Relaxed crystal structures

BiV3O9 (C2221), relaxed in r2SCAN:
{"group": "C222_1", "cell": {"a": 8.997, "b": 11.779, "c": 7.521}, "sites": [["Bi", "4a", 0.1235, 0, 0], ["V", "4a", 0.7429, 0, 0], ["V", "8c", 0.0279, 0.3239, 0.468], ["O", "4b", 0, 0.3719, 0.25], ["O", "8c", 0.0147, 0.186, 0.4767], ["O", "8c", 0.1265, 0.3884, 0.9262], ["O", "8c", 0.1513, 0.0259, 0.6783], ["O", "8c", 0.1939, 0.3729, 0.5366]]}

LaV3O9 (C2221), relaxed in r2SCAN:
{"group": "C222_1", "cell": {"a": 9.052, "b": 11.969, "c": 7.76}, "sites": [["La", "4a", 0.1125, 0, 0], ["V", "4a", 0.7482, 0, 0], ["V", "8c", 0.02, 0.3226, 0.4645], ["O", "4b", 0, 0.3671, 0.25], ["O", "8c", 0.0053, 0.186, 0.4778], ["O", "8c", 0.1348, 0.3883, 0.9362], ["O", "8c", 0.1414, 0.0221, 0.6696], ["O", "8c", 0.18, 0.3704, 0.537]]}

LaAs3O9 (C2221), relaxed in r2SCAN:
{"group": "C222_1", "cell": {"a": 9.035, "b": 11.713, "c": 7.652}, "sites": [["La", "4a", 0.1202, 0, 0], ["As", "4a", 0.7478, 0, 0], ["As", "8c", 0.0188, 0.3241, 0.4561], ["O", "4b", 0, 0.388, 0.25], ["O", "8c", -0.0097, 0.1868, 0.4529], ["O", "8c", 0.1339, 0.3874, 0.9391], ["O", "8c", 0.1485, 0.025, 0.6742], ["O", "8c", 0.1716, 0.3733, 0.5411]]}

InAs3O9 (P-6c2), relaxed in r2SCAN:
{"group": "P-6c2", "cell": {"a": 7.046, "c": 10.373}, "sites": [["In", "2c", "1/3", "2/3", 0], ["As", "6k", 0.0617, 0.2885, 0.25], ["O", "6k", 0.2501, 0.1959, 0.25], ["O", "12l", 0.0797, 0.4161, 0.1145]]}

InAs3O9 (Cc), relaxed in r2SCAN:
{"group": "Cc", "cell": {"a": 14.084, "b": 6.863, "c": 10.037, "beta": 128.03}, "sites": [["In", "4a", 0, 0.2338, 0], ["As", "4a", 0.1374, 0.421, 0.8239], ["As", "4a", 0.2591, 0.0596, 0.7786], ["As", "4a", 0.3616, 0.393, 0.6773], ["O", "4a", 0.0302, 0.3335, 0.8267], ["O", "4a", 0.0985, 0.4853, 0.1458], ["O", "4a", 0.1301, 0.0002, 0.5968], ["O", "4a", 0.2202, 0.4023, 0.4793], ["O", "4a", 0.2457, 0.2408, 0.8895], ["O", "4a", 0.3416, 0.1063, 0.423], ["O", "4a", 0.3523, 0.161, 0.7378], ["O", "4a", 0.3628, 0.4449, 0.2986], ["O", "4a", 0.4773, 0.3903, 0.6751]]}

BiAs3O9 (Cc), relaxed in r2SCAN:
{"group": "Cc", "cell": {"a": 14.798, "b": 7.101, "c": 10.549, "beta": 129.65}, "sites": [["Bi", "4a", 0, 0.2303, 0], ["As", "4a", 0.1466, 0.4128, 0.8265], ["As", "4a", 0.2597, 0.0821, 0.78], ["As", "4a", 0.3525, 0.3915, 0.6663], ["O", "4a", 0.054, 0.3138, 0.8417], ["O", "4a", 0.0969, 0.5052, 0.1467], ["O", "4a", 0.1238, 0.0443, 0.6128], ["O", "4a", 0.2196, 0.3989, 0.4651], ["O", "4a", 0.2648, 0.259, 0.9013], ["O", "4a", 0.3362, 0.0955, 0.4046], ["O", "4a", 0.3437, 0.1698, 0.7292], ["O", "4a", 0.3516, 0.4414, 0.2741], ["O", "4a", 0.4656, 0.3801, 0.671]]}

GaAs3O9 (Cc), relaxed in r2SCAN:
{"group": "Cc", "cell": {"a": 13.48, "b": 6.665, "c": 9.672, "beta": 126.99}, "sites": [["Ga", "4a", 0, 0.2342, 0], ["As", "4a", 0.1306, 0.4194, 0.8197], ["As", "4a", 0.2607, 0.0395, 0.7718], ["As", "4a", 0.3705, 0.396, 0.6834], ["O", "4a", 0.0181, 0.334, 0.8243], ["O", "4a", 0.0961, 0.469, 0.1439], ["O", "4a", 0.1372, -0.0416, 0.5845], ["O", "4a", 0.2221, 0.4149, 0.4894], ["O", "4a", 0.2345, 0.2245, 0.8745], ["O", "4a", 0.3505, 0.1177, 0.4303], ["O", "4a", 0.3574, 0.1529, 0.7332], ["O", "4a", 0.3783, 0.4545, 0.3244], ["O", "4a", 0.4879, 0.3954, 0.6724]]}

InAs3O9 (Pna21), relaxed in r2SCAN:
{"group": "Pna2_1", "cell": {"a": 10.236, "b": 7.102, "c": 11.956}, "sites": [["In", "4a", 0.0063, 0.2459, 0], ["As", "4a", 0.2391, 0.3176, 0.1896], ["As", "4a", 0.2307, 0.9971, 0.3714], ["As", "4a", 0.244, 0.4296, 0.4441], ["O", "4a", 0.0842, 0.3489, 0.1565], ["O", "4a", 0.0782, 0.923, 0.3677], ["O", "4a", 0.0917, 0.4942, 0.4662], ["O", "4a", 0.1393, 0.0124, 0.0243], ["O", "4a", 0.1564, 0.3376, 0.8911], ["O", "4a", 0.1551, 0.866, 0.5907], ["O", "4a", 0.2294, 0.5922, 0.7408], ["O", "4a", 0.2186, 0.9615, 0.8022], ["O", "4a", 0.247, 0.6859, 0.9633]]}

InAs3O9 (P63/m), relaxed in r2SCAN:
{"group": "P6_3/m", "cell": {"a": 7.092, "c": 10.332}, "sites": [["In", "2b", 0, 0, 0], ["As", "6h", 0.3792, 0.2688, 0.25], ["O", "6h", 0.4736, 0.0837, 0.25], ["O", "12i", 0.2518, 0.2501, 0.1141]]}

InAs3O9 (P21/c), relaxed in r2SCAN:
{"group": "P2_1/c", "cell": {"a": 7.167, "b": 10.072, "c": 13.789, "beta": 121}, "sites": [["In", "4e", 0.0391, 0.0007, 0.2956], ["As", "4e", 0.1178, 0.7318, 0.6178], ["As", "4e", 0.2592, 0.7191, 0.4418], ["As", "4e", 0.3782, 0.2354, 0.8096], ["O", "4e", 0.0034, 0.6206, 0.0898], ["O", "4e", 0.0143, 0.6167, 0.66], ["O", "4e", 0.089, 0.6699, 0.4918], ["O", "4e", 0.2051, 0.6295, 0.3314], ["O", "4e", 0.2086, 0.1293, 0.7152], ["O", "4e", 0.27, 0.6183, 0.9329], ["O", "4e", 0.3009, 0.11, 0.304], ["O", "4e", 0.3997, 0.7398, 0.7103], ["O", "4e", 0.4865, 0.168, 0.946]]}

InAs3O9 (P21/c), relaxed in HSEsol:
{"group": "P2_1/c", "cell": {"a": 7.153, "b": 10.074, "c": 13.813, "beta": 120.89}, "sites": [["In", "4e", 0.0356, 0.0009, 0.2919], ["As", "4e", 0.1215, 0.7335, 0.6198], ["As", "4e", 0.2561, 0.7228, 0.4416], ["As", "4e", 0.379, 0.2368, 0.8114], ["O", "4e", 0.0085, 0.6201, 0.0956], ["O", "4e", 0.0217, 0.6164, 0.6609], ["O", "4e", 0.0906, 0.6765, 0.4936], ["O", "4e", 0.2018, 0.6309, 0.3336], ["O", "4e", 0.2123, 0.1282, 0.7212], ["O", "4e", 0.2624, 0.6163, 0.9289], ["O", "4e", 0.2971, 0.1105, 0.3032], ["O", "4e", 0.4013, 0.7423, 0.7087], ["O", "4e", 0.4903, 0.1748, 0.9476]]}

Si3TeO9 (P63/m), relaxed in r2SCAN:
{"group": "P6_3/m", "cell": {"a": 6.773, "c": 9.529}, "sites": [["Si", "6h", 0.1275, 0.3853, 0.25], ["Te", "2b", 0, 0, 0], ["O", "6h", 0.0834, 0.5994, 0.25], ["O", "12i", 0.0064, 0.2351, 0.1111]]}

Ge3TeO9 (P21/c), relaxed in r2SCAN:
{"group": "P2_1/c", "cell": {"a": 7.041, "b": 9.603, "c": 13.746, "beta": 120.62}, "sites": [["Te", "4e", 0.0311, 0.0007, 0.2877], ["Ge", "4e", 0.125, 0.7333, 0.6233], ["Ge", "4e", 0.2517, 0.7162, 0.4403], ["Ge", "4e", 0.3754, 0.2311, 0.8123], ["O", "4e", -0.0285, 0.6127, 0.0984], ["O", "4e", -0.0019, 0.6111, 0.6653], ["O", "4e", 0.0709, 0.6818, 0.4891], ["O", "4e", 0.1953, 0.6214, 0.3209], ["O", "4e", 0.1937, 0.1119, 0.7119], ["O", "4e", 0.2569, 0.6081, 0.9053], ["O", "4e", 0.2575, 0.1024, 0.2825], ["O", "4e", 0.4088, 0.7474, 0.7152], ["O", "4e", 0.4777, 0.1802, 0.9527]]}

SbAs3O9 (P21/c), relaxed in HSEsol:
{"group": "P2_1/c", "cell": {"a": 7.017, "b": 11.07, "c": 14.47, "beta": 127.49}, "sites": [["Sb", "4e", 0.0061, 0.0177, 0.2723], ["As", "4e", 0.098, 0.7241, 0.632], ["As", "4e", 0.1296, 0.7385, 0.426], ["As", "4e", 0.406, 0.1867, 0.8038], ["O", "4e", 0.0761, 0.6283, 0.1349], ["O", "4e", -0.0586, 0.6438, 0.6587], ["O", "4e", 0.0196, 0.6804, 0.499], ["O", "4e", 0.2183, 0.6337, 0.3775], ["O", "4e", 0.3269, 0.0435, 0.7943], ["O", "4e", 0.1191, 0.6139, 0.9073], ["O", "4e", 0.1965, 0.2144, 0.2111], ["O", "4e", 0.3945, 0.6777, 0.7296], ["O", "4e", 0.5598, 0.2545, 0.9333]]}

SbAs3O9 (Cc), relaxed in r2SCAN:
{"group": "Cc", "cell": {"a": 14.112, "b": 7.343, "c": 10.035, "beta": 131.87}, "sites": [["Sb", "4a", 0, 0.235, 0], ["As", "4a", 0.1232, 0.3796, 0.8015], ["As", "4a", 0.2509, 0.0797, 0.7591], ["As", "4a", 0.3484, 0.415, 0.6658], ["O", "4a", 0.0134, 0.3053, 0.8037], ["O", "4a", 0.0782, 0.5594, 0.1108], ["O", "4a", 0.1088, 0.0409, 0.5635], ["O", "4a", 0.1998, 0.4353, 0.4511], ["O", "4a", 0.2456, 0.2158, 0.899], ["O", "4a", 0.3313, 0.1038, 0.3802], ["O", "4a", 0.3436, 0.1976, 0.7302], ["O", "4a", 0.3532, 0.4298, 0.2917], ["O", "4a", 0.4608, 0.4093, 0.6584]]}

GaAs3O9 (P21/c), relaxed in r2SCAN:
{"group": "P2_1/c", "cell": {"a": 6.971, "b": 9.582, "c": 13.404, "beta": 120.86}, "sites": [["Ga", "4e", 0.0381, -0.0003, 0.2965], ["As", "4e", 0.1173, 0.7345, 0.6229], ["As", "4e", 0.2511, 0.7182, 0.4372], ["As", "4e", 0.3678, 0.2345, 0.8089], ["O", "4e", -0.0104, 0.6133, 0.0912], ["O", "4e", 0.0141, 0.6127, 0.6678], ["O", "4e", 0.0825, 0.6677, 0.4926], ["O", "4e", 0.1955, 0.623, 0.3241], ["O", "4e", 0.2006, 0.1201, 0.7119], ["O", "4e", 0.2621, 0.6113, 0.9248], ["O", "4e", 0.2817, 0.1042, 0.3008], ["O", "4e", 0.4068, 0.7466, 0.7135], ["O", "4e", 0.4851, 0.1659, 0.9499]]}

InAs3O9 (P-1), relaxed in r2SCAN:
{"group": "P-1", "cell": {"a": 5.428, "b": 7.446, "c": 11, "alpha": 97.4, "beta": 92.89, "gamma": 92.81}, "sites": [["In", "1a", 0, 0, 0], ["In", "1g", 0, 0.5, 0.5], ["As", "2i", 0.2373, 0.3226, 0.2269], ["As", "2i", 0.4679, 0.0267, 0.8146], ["As", "2i", 0.4973, 0.3243, 0.637], ["O", "2i", 0.0884, 0.3034, 0.3516], ["O", "2i", 0.0954, 0.2698, 0.0908], ["O", "2i", 0.1766, 0.0606, 0.839], ["O", "2i", 0.1993, 0.3553, 0.6261], ["O", "2i", 0.3256, 0.8942, 0.0741], ["O", "2i", 0.3358, 0.6599, 0.4824], ["O", "2i", 0.3707, 0.5412, 0.2301], ["O", "2i", 0.4581, 0.8898, 0.3214], ["O", "2i", 0.4916, 0.7966, 0.7653]]}
